Relaxed point defects in Y2Ge2O7 (Fd-3m)

Each is one defect in a periodic cell, named by the atoms that it adds and removes. Nearby atoms may have rearranged, and its site needn't be the most stable one. Unless it was free, the lattice is the bulk crystal's, which may come from another functional.

Rh in place of one Ge atom (Ge15O56RhY16, charge -1), loosely relaxed in r2SCAN:
88
Lattice="0 9.9153 0 -9.9153 0 0 0 0 9.9153" pbc="T T T"
Y -9.914 0.002 0.001
Ge -4.958 0.001 -0.001
Y -7.432 2.484 0.004
Ge -2.476 2.476 -0.001
Ge 0 4.958 -0.001
Ge -7.44 7.44 -0.001
O -1.228 3.711 0.762
O -6.204 8.687 0.762
O -8.675 1.24 1.238
O -5.722 1.242 1.243
O -1.71 1.239 1.238
O -3.72 3.23 1.213
O -8.673 4.194 1.242
O -6.685 6.195 1.213
O -3.72 6.198 1.224
O -0.764 6.204 1.228
O -8.676 8.206 1.238
O -3.711 9.152 1.227
O -6.187 3.728 1.732
O -1.239 8.676 1.708
Y -7.433 0.006 2.481
Ge -2.476 0 2.475
Y -9.909 2.482 2.481
Ge -4.94 2.478 2.478
Ge -7.438 4.975 2.477
Y -2.494 4.958 2.49
Y -4.958 7.424 2.492
Ge 0 7.439 2.474
O -3.72 1.213 3.229
O -8.702 6.195 3.23
O -1.228 0.764 3.71
O -6.188 1.731 3.727
O -8.185 3.728 3.727
O -4.083 3.659 3.659
O -1.226 3.717 3.717
O -6.257 5.832 3.658
O -1.213 6.685 3.719
O -9.152 8.687 3.71
O -6.197 8.691 3.717
O -3.23 8.702 3.719
O -3.66 6.256 4.085
O -8.673 1.243 4.193
Ge -2.478 7.437 4.94
Y -4.957 0.001 4.957
Ge 0 0 4.957
Ge -7.438 2.478 4.974
Y -2.494 2.491 4.958
Rh -4.96 4.955 4.955
Y 0 4.957 4.957
Y -7.422 7.425 4.957
O -1.242 8.673 5.72
O -6.257 3.659 5.83
O -6.685 1.214 6.194
O -3.719 1.226 6.197
O -0.764 1.228 6.203
O -8.703 3.231 6.195
O -8.689 6.198 6.197
O -1.73 6.188 6.187
O -3.728 8.184 6.187
O -8.688 9.151 6.204
O -3.659 4.086 6.255
O -5.83 6.257 6.254
O -1.213 3.72 6.685
O -6.195 8.703 6.685
Ge -7.44 0.001 7.439
Y -4.959 2.493 7.424
Ge 0 2.475 7.439
Ge -2.478 4.941 7.437
Y -7.42 4.956 7.424
Ge -4.975 7.438 7.436
Y -0.006 7.433 7.432
Y -2.485 9.911 7.429
O -8.677 1.239 8.205
O -3.729 6.187 8.182
O -6.204 0.763 8.686
O -1.24 1.709 8.675
O -9.153 3.712 8.686
O -6.197 3.717 8.691
O -3.229 3.72 8.701
O -1.242 5.722 8.672
O -6.196 6.686 8.701
O -8.206 8.676 8.675
O -4.194 8.673 8.672
O -1.24 8.677 8.677
O -3.711 1.228 9.151
O -8.688 6.205 9.15
Y -4.958 4.957 9.914
Y -2.485 7.431 9.911

Rh in place of one Ge atom (Ge15O56RhY16, charge +1, atomic moments summing to 2 μB), loosely relaxed in r2SCAN:
88
Lattice="0 9.9153 0 -9.9153 0 0 0 0 9.9153" pbc="T T T"
Y -9.914 0.002 0
Ge -2.476 2.476 -0.001
Y -2.474 7.442 0.006
O -1.241 3.72 0.756
O -6.195 8.675 0.756
O -8.676 1.239 1.237
O -5.731 1.232 1.232
O -1.716 1.241 1.24
O -3.719 3.239 1.239
O -8.683 4.185 1.232
O -6.677 6.197 1.238
O -3.718 6.198 1.238
O -0.756 6.195 1.24
O -8.674 8.199 1.24
O -3.72 9.159 1.24
O -6.193 3.723 1.727
O -1.24 8.676 1.715
Y -2.44 4.958 2.437
Y -4.958 7.476 2.437
Ge -2.476 0 2.475
Ge -4.967 2.454 2.453
Y -0.004 2.472 2.47
Ge -7.462 4.949 2.454
Ge 0 7.439 2.475
Y -7.443 9.911 2.471
O -3.72 1.239 3.238
O -8.677 6.196 3.238
O -1.241 0.757 3.719
O -6.193 1.727 3.722
O -8.189 3.722 3.722
O -4.161 3.693 3.693
O -1.24 3.717 3.716
O -6.222 5.755 3.693
O -1.239 6.676 3.718
O -9.159 8.675 3.719
O -6.199 8.676 3.716
O -3.239 8.677 3.718
O -8.683 1.233 4.183
O -3.694 6.221 4.162
Ge -7.461 2.454 4.948
Y -4.958 0.001 4.957
Ge 0 0 4.957
Y -2.44 2.439 4.958
Rh -4.959 4.957 4.956
Y 0 4.958 4.957
Y -7.477 7.476 4.957
Ge -2.454 7.461 4.964
O -1.233 8.683 5.731
O -6.222 3.694 5.753
O -6.677 1.239 6.196
O -3.717 1.24 6.197
O -0.757 1.24 6.195
O -8.677 3.239 6.196
O -3.694 4.162 6.22
O -8.676 6.198 6.198
O -5.754 6.222 6.221
O -1.728 6.193 6.192
O -3.722 8.188 6.192
O -8.675 9.159 6.195
O -1.239 3.72 6.675
O -6.196 8.677 6.675
Ge -7.439 0 7.439
Y -2.473 0.006 7.441
Ge 0 2.476 7.439
Y -9.91 7.443 7.442
Y -4.957 2.439 7.477
Y -7.475 4.957 7.477
Ge -2.454 4.965 7.46
Ge -4.95 7.462 7.461
O -8.676 1.24 8.198
O -3.723 6.193 8.186
O -6.195 0.756 8.674
O -1.241 1.716 8.674
O -9.159 3.72 8.674
O -6.198 3.717 8.676
O -3.24 3.719 8.675
O -1.233 5.732 8.681
O -6.197 6.675 8.675
O -8.2 8.675 8.674
O -4.183 8.683 8.681
O -1.239 8.677 8.677
O -3.72 1.241 9.158
O -8.675 6.196 9.158
Ge -4.958 0 9.914
Y -7.443 2.472 9.909
Y -4.958 4.957 9.914
Ge 0 4.958 9.914
Ge -7.439 7.44 9.914

Rh in place of one Ge atom (Ge15O56RhY16, charge +3), loosely relaxed in r2SCAN:
88
Lattice="0 9.9153 0 -9.9153 0 0 0 0 9.9153" pbc="T T T"
Ge -4.958 0 -0.001
Ge -2.473 2.474 -0.001
Ge 0 4.958 -0.001
Ge -7.442 7.442 -0.001
Y -2.461 7.455 0.022
O -1.244 3.724 0.749
O -6.192 8.672 0.749
O -8.676 1.24 1.237
O -5.737 1.233 1.228
O -1.719 1.245 1.242
O -3.719 3.24 1.244
O -8.683 4.179 1.228
O -6.675 6.196 1.244
O -3.717 6.199 1.242
O -0.752 6.191 1.245
O -8.672 8.197 1.241
O -3.724 9.164 1.245
O -6.189 3.727 1.737
O -1.238 8.678 1.716
Ge -4.975 2.438 2.441
Ge -7.478 4.942 2.44
Y -2.417 4.952 2.413
Y -4.965 7.499 2.411
Ge -2.475 0.002 2.47
Y -0.02 2.468 2.461
Ge -9.914 7.441 2.47
Y -7.448 9.896 2.462
O -3.72 1.246 3.24
O -8.668 6.196 3.24
O -1.247 0.751 3.724
O -6.192 1.729 3.722
O -8.186 3.724 3.722
O -4.201 3.705 3.693
O -1.247 3.716 3.716
O -6.206 5.712 3.693
O -1.246 6.68 3.721
O -9.166 8.669 3.723
O -6.199 8.669 3.716
O -3.237 8.668 3.72
O -8.687 1.229 4.172
O -3.696 6.216 4.21
Ge -7.476 2.44 4.934
Ge 0 0 4.957
Y -2.412 2.415 4.955
Rh -4.961 4.953 4.952
Y -0.002 4.957 4.955
Y -7.501 7.505 4.956
Ge -2.439 7.476 4.98
Y -4.96 9.914 4.955
O -6.221 3.699 5.708
O -1.228 8.687 5.742
O -6.679 1.247 6.194
O -3.717 1.246 6.198
O -0.751 1.247 6.19
O -8.67 3.237 6.193
O -3.711 4.206 6.218
O -8.669 6.199 6.199
O -5.71 6.207 6.217
O -1.73 6.192 6.192
O -3.724 8.186 6.192
O -8.668 9.164 6.19
O -1.247 3.72 6.674
O -6.196 8.669 6.674
Ge -0.002 2.475 7.443
Ge -7.441 9.914 7.443
Y -2.463 0.016 7.455
Y -4.955 2.419 7.507
Y -7.494 4.958 7.505
Ge -2.438 4.974 7.473
Y -9.9 7.452 7.456
Ge -4.942 7.478 7.473
O -8.678 1.238 8.198
O -3.727 6.188 8.176
O -6.191 0.75 8.669
O -1.244 1.719 8.672
O -9.165 3.725 8.669
O -6.199 3.716 8.671
O -3.241 3.719 8.669
O -1.233 5.737 8.686
O -6.197 6.675 8.669
O -8.197 8.671 8.672
O -4.178 8.683 8.686
O -1.239 8.678 8.679
O -3.724 1.243 9.164
O -8.673 6.192 9.163
Y 0 0 9.914
Y -7.452 2.465 9.889
Y -4.96 4.956 9.912

Rh in place of one Ge atom (Ge15O56RhY16, atomic moments summing to 1 μB), loosely relaxed in r2SCAN:
88
Lattice="0 9.9153 0 -9.9153 0 0 0 0 9.9153" pbc="T T T"
Y -7.439 2.481 0
Y -4.959 4.961 0
Ge -7.443 7.444 0.002
Y -2.484 7.436 0
O -1.237 3.715 0.757
O -6.202 8.683 0.762
O -8.677 1.24 1.235
O -5.726 1.24 1.237
O -1.716 1.238 1.237
O -3.721 3.232 1.218
O -8.679 4.193 1.237
O -6.684 6.201 1.231
O -3.722 6.199 1.237
O -0.764 6.199 1.234
O -8.68 8.204 1.241
O -3.721 9.152 1.233
O -6.191 3.728 1.728
O -1.244 8.674 1.711
Y -7.439 0.003 2.476
Ge -4.952 2.47 2.467
Y 0 2.477 2.473
Y -2.474 4.946 2.459
Ge -7.451 4.964 2.467
Y -4.968 7.446 2.468
Ge -0.006 7.439 2.476
Ge -2.48 9.911 2.473
O -3.723 1.217 3.229
O -8.695 6.196 3.235
O -1.237 0.758 3.712
O -6.192 1.73 3.722
O -8.191 3.726 3.722
O -4.11 3.66 3.674
O -1.23 3.718 3.715
O -6.257 5.791 3.697
O -1.238 6.679 3.718
O -9.161 8.682 3.714
O -6.202 8.684 3.718
O -3.24 8.678 3.716
O -3.683 6.219 4.141
O -8.68 1.24 4.188
Y -2.468 2.462 4.949
Y -4.962 0.002 4.956
Ge -0.003 0.002 4.956
Ge -7.45 2.469 4.955
Rh -4.958 4.958 4.956
Y -0.002 4.962 4.959
Y -7.456 7.458 4.964
Ge -2.471 7.45 4.958
O -1.241 8.68 5.725
O -6.238 3.701 5.773
O -6.681 1.242 6.197
O -3.72 1.235 6.195
O -0.76 1.237 6.198
O -8.683 3.24 6.195
O -3.663 4.128 6.218
O -8.69 6.203 6.198
O -1.73 6.194 6.191
O -5.81 6.259 6.238
O -3.729 8.19 6.191
O -8.684 9.163 6.201
O -1.226 3.723 6.679
O -6.198 8.703 6.683
Ge -7.442 0.009 7.44
Y -2.482 0.002 7.435
Y -4.951 2.473 7.447
Ge 0 2.481 7.437
Ge -2.47 4.956 7.447
Y -0.003 7.441 7.439
Ge -4.97 7.451 7.447
Y -7.451 4.975 7.45
O -8.677 1.246 8.202
O -3.731 6.192 8.185
O -6.2 0.768 8.68
O -1.241 1.714 8.672
O -9.156 3.72 8.679
O -6.199 3.722 8.677
O -3.237 3.719 8.682
O -1.241 5.728 8.676
O -6.2 6.686 8.694
O -8.204 8.681 8.676
O -4.194 8.679 8.676
O -1.244 8.678 8.678
O -3.719 1.236 9.151
O -8.684 6.204 9.156
Ge -4.961 0.002 9.914
Y -0.002 0.003 9.914
Ge -2.477 2.475 9.911
Ge -0.003 4.96 9.914

Rh in place of one Ge atom (Ge15O56RhY16, charge +2, atomic moments summing to 2.8 μB), loosely relaxed in r2SCAN:
88
Lattice="0 9.9153 0 -9.9153 0 0 0 0 9.9153" pbc="T T T"
Y 0.001 0.001 0
Ge -2.476 2.476 -0.001
Y -4.957 4.959 0.001
Ge -7.44 7.44 -0.001
Y -2.466 7.449 0.015
O -1.246 3.725 0.754
O -6.191 8.67 0.754
O -8.677 1.238 1.237
O -5.737 1.227 1.227
O -1.719 1.242 1.241
O -3.722 3.237 1.244
O -8.688 4.178 1.226
O -6.679 6.194 1.244
O -3.716 6.199 1.247
O -0.754 6.191 1.245
O -8.674 8.197 1.241
O -3.725 9.162 1.245
O -6.195 3.721 1.724
O -1.241 8.675 1.717
Ge -4.977 2.439 2.439
Ge -7.477 4.939 2.439
Y -2.424 4.955 2.422
Y -4.961 7.491 2.422
Ge -2.477 0 2.475
Y -0.014 2.466 2.465
Ge 0 7.439 2.475
Y -7.45 9.902 2.465
O -3.723 1.244 3.236
O -8.671 6.193 3.236
O -1.246 0.754 3.723
O -6.196 1.723 3.72
O -8.192 3.72 3.72
O -4.205 3.704 3.701
O -1.246 3.716 3.716
O -6.212 5.711 3.701
O -1.246 6.679 3.72
O -9.161 8.669 3.723
O -6.2 8.669 3.716
O -3.237 8.669 3.72
O -8.689 1.227 4.176
O -3.705 6.211 4.211
Ge -7.478 2.438 4.937
Y -4.957 0.001 4.958
Ge 0 0 4.957
Y -2.425 2.424 4.957
Rh -4.958 4.958 4.956
Y 0.001 4.958 4.958
Y -7.492 7.491 4.958
Ge -2.438 7.478 4.976
O -6.211 3.705 5.703
O -1.227 8.689 5.738
O -6.679 1.247 6.193
O -3.716 1.246 6.197
O -0.754 1.246 6.19
O -8.669 3.236 6.193
O -3.704 4.205 6.212
O -8.669 6.2 6.197
O -5.711 6.211 6.212
O -1.724 6.196 6.194
O -3.72 8.191 6.194
O -8.669 9.162 6.19
O -1.245 3.722 6.678
O -6.193 8.671 6.678
Ge -7.439 0 7.439
Y -2.468 0.015 7.447
Ge -0.001 2.477 7.439
Y -9.9 7.448 7.447
Y -4.953 2.422 7.49
Y -7.493 4.963 7.49
Ge -2.439 4.976 7.475
Ge -4.939 7.477 7.475
O -8.675 1.241 8.196
O -3.721 6.195 8.189
O -6.191 0.755 8.669
O -1.242 1.718 8.673
O -9.161 3.725 8.669
O -6.199 3.716 8.667
O -3.237 3.722 8.67
O -1.228 5.738 8.687
O -6.194 6.678 8.67
O -8.198 8.674 8.673
O -4.178 8.688 8.687
O -1.238 8.677 8.677
O -3.725 1.246 9.161
O -8.67 6.191 9.161
Ge -4.958 0 9.914
Y -7.452 2.464 9.901
Ge 0 4.958 9.914
